Relaxed structures from a DFT study of a free-standing (10-11) film of 6 cation layers cut from hexagonal (P-3m1) La2O3; indexed on a 3.9 × 3.9 × 6.1 Å cell, bare

They can include metastable forms, forms that only their symmetry keeps from distorting, and reference structures, such as a clean host or a free molecule. Many lattices were held, and may come from another functional. Learned potentials proposed many of the starting structures, and made any amorphous part.

A film (12 La and 18 O atoms), relaxed in r2SCAN+rVV10:
30
Lattice="3.9274 0 0 1.9637 6.9654 0 0 0 30.8" pbc="T T F"
La 3.928 5.821 7.012
O 1.965 1.01 7.75
O 1.965 6.08 7.948
O 3.928 3.977 8.34
La 3.929 1.451 8.989
La 1.964 4.559 9.853
O 1.964 6.865 10.769
O 1.962 2.307 10.872
O 3.927 4.759 11.164
La 3.928 6.892 12.149
La 3.929 3.033 12.709
O 3.928 0.669 13.84
O 3.928 5.234 13.915
O 1.965 3.086 13.983
La 1.964 5.225 15.171
La 1.964 1.37 15.629
O 1.964 3.508 16.817
O 3.928 1.361 16.885
O 3.928 5.925 16.96
La 3.928 3.561 18.092
La 1.964 6.667 18.652
O 3.927 1.834 19.636
O 1.964 4.287 19.927
O 3.927 6.694 20.031
La 1.964 2.036 20.948
La 3.927 5.143 21.812
O 3.928 2.617 22.46
O 1.964 0.514 22.852
O 1.964 5.584 23.051
La 3.927 0.773 23.788
